Relaxed structures from a DFT study of gaseous TiCl2(NMe2); name: dichloro(dimethylamido)titanium

They can include metastable forms and fragments. An ion may have rearranged or come apart. Learned potentials proposed many of the starting structures.

The neutral form of TiCl2(NMe2) (2 C, 2 Cl, 6 H, 1 N and 1 Ti atoms, doublet), relaxed in ωB97X-D3(BJ):
12
pbc="F F F"
Ti -1.821 0.324 0.153
Cl -3.133 -1.385 0.733
Cl -2.545 2.397 -0.245
C 0.964 1.029 -0.354
N -0.002 -0.001 -0.002
C 0.598 -1.307 0.22
H 1.496 0.762 -1.276
H 0.464 1.987 -0.512
H 1.705 1.154 0.445
H 1.117 -1.654 -0.682
H -0.167 -2.042 0.479
H 1.325 -1.265 1.04

The cation of TiCl2(NMe2) (2 C, 2 Cl, 6 H, 1 N and 1 Ti atoms, charge +1, singlet), relaxed in ωB97X-D3(BJ):
12
pbc="F F F"
Ti -1.748 0.364 0.364
Cl -3.029 -1.343 0.531
Cl -2.466 2.244 -0.367
C 0.943 1.054 -0.337
N -0.014 0.027 0.1
C 0.57 -1.316 0.238
H 1.348 0.774 -1.313
H 0.462 2.029 -0.415
H 1.757 1.11 0.389
H 0.971 -1.632 -0.728
H -0.177 -2.035 0.57
H 1.382 -1.274 0.968

The anion of TiCl2(NMe2) (2 C, 2 Cl, 6 H, 1 N and 1 Ti atoms, charge -1, triplet), relaxed in ωB97X-D3(BJ):
12
pbc="F F F"
Ti -1.888 0.343 0.167
Cl -3.409 -1.386 0.735
Cl -2.747 2.525 -0.188
C 1.009 0.993 -0.359
N 0.048 -0.016 -0.003
C 0.658 -1.301 0.211
H 1.552 0.744 -1.291
H 0.513 1.956 -0.514
H 1.776 1.137 0.426
H 1.184 -1.671 -0.689
H -0.1 -2.044 0.478
H 1.404 -1.28 1.028
